Relaxed surfaces of GeSCl2 (Pna21)

Miller indices refer to the conventional cell with roughly a = 13.8 Å, b = 7.5 Å, c = 5.3 Å. A slab's termination, or an adsorbate's site, needn't be the most stable one. Unless it was free, the lattice is the bulk crystal's, which may come from another functional.

A (100) slab (8 Cl, 4 Ge and 4 S atoms), relaxed in r2SCAN:
16
Lattice="5.4123 0 0 0 7.5059 0 0 0 26.0406" pbc="T T F"
Cl 4.357 4.425 6.974
S 1.351 2.785 8.689
Ge 0 4.532 8.823
Cl 1.071 6.374 8.917
Cl 3.763 1.123 10.36
Ge 2.7 2.971 10.433
S 4.06 4.71 10.565
Cl 1.641 3.105 12.279
Cl 4.347 6.857 13.762
S 1.354 0.957 15.475
Ge 5.406 6.724 15.608
Cl 1.057 4.875 15.681
Cl 3.777 2.621 17.123
Ge 2.706 0.779 17.218
S 4.057 6.538 17.351
Cl 1.651 0.672 19.066

A (010) slab (16 Cl, 8 Ge and 8 S atoms), relaxed in r2SCAN:
32
Lattice="5.4123 0 0 0 13.6277 0 0 0 30.4036" pbc="T T F"
Cl 1.071 0.559 7.022
S 4.079 12.62 8.799
Ge 0.016 0.745 8.865
Cl 4.366 2.593 8.886
Ge 2.729 12.876 10.532
S 1.375 0.995 10.594
Cl 3.74 5.909 10.632
Cl 1.674 11.023 10.557
S 1.332 7.684 12.186
Cl 3.798 13.095 12.366
Ge 2.683 5.959 12.484
Cl 1.626 4.125 12.742
Cl 4.34 9.512 13.687
Ge 5.389 7.672 13.935
S 4.04 5.945 14.231
Cl 1.041 0.895 14.62
Cl 1.041 7.709 15.784
S 4.04 12.759 16.173
Ge 5.389 0.858 16.469
Cl 4.34 2.698 16.717
Cl 1.626 10.939 17.662
Ge 2.683 12.773 17.92
Cl 3.798 6.281 18.038
S 1.332 0.87 18.217
Cl 1.674 4.209 19.846
S 1.375 7.808 19.81
Cl 3.74 12.723 19.772
Ge 2.729 6.062 19.872
Ge 0.016 7.559 21.538
Cl 4.366 9.407 21.517
S 4.079 5.806 21.605
Cl 1.071 7.373 23.381

A (120) slab (24 Cl, 12 Ge and 12 S atoms), relaxed in r2SCAN with the first 25 atoms held:
48
Lattice="5.4123 0 0 0 28.27 0 0 0 28.0021" pbc="T T F"
Cl 1.058 6.995 11.607
S 1.354 21.34 11.714
S 1.354 14.29 11.778
Cl 1.058 0.03 11.977
Ge 2.703 12.558 12.048
Cl 1.65 10.737 12.397
Ge 2.703 19.714 12.369
Cl 4.356 23.438 12.792
Cl 1.65 17.971 13.001
Cl 4.356 2.402 13.396
Ge 5.409 21.695 13.424
Ge 5.409 0.581 13.745
Cl 3.764 13.109 13.816
S 4.06 27.118 14.015
S 4.06 20.069 14.08
Cl 3.764 6.143 14.186
Cl 1.058 22.127 15.225
S 1.354 8.201 15.332
S 1.354 1.152 15.397
Cl 1.058 15.161 15.596
Ge 2.703 27.689 15.666
Ge 2.703 6.575 15.987
Cl 1.65 25.868 16.015
Cl 4.356 10.299 16.41
Cl 1.65 4.832 16.62
Cl 3.741 4.065 7.001
S 1.341 6.171 8.102
Cl 1.045 13.199 8.35
Ge 2.688 4.553 8.789
Cl 4.353 8.296 9.178
Cl 1.627 2.837 9.474
Ge 5.403 6.551 9.813
Cl 4.347 15.549 9.805
Ge 5.404 13.727 10.128
S 4.059 11.991 10.395
S 4.048 4.941 10.49
Cl 3.761 19.276 10.569
Ge 5.409 8.557 17.043
Cl 4.353 17.522 17.016
Ge 5.403 15.698 17.363
Cl 3.762 28.234 17.436
S 4.048 13.969 17.607
S 4.058 6.932 17.699
Cl 1.055 8.993 18.843
S 1.341 16.248 19.028
Ge 2.688 14.508 19.267
Cl 1.627 12.683 19.559
Cl 3.741 15.005 21.053
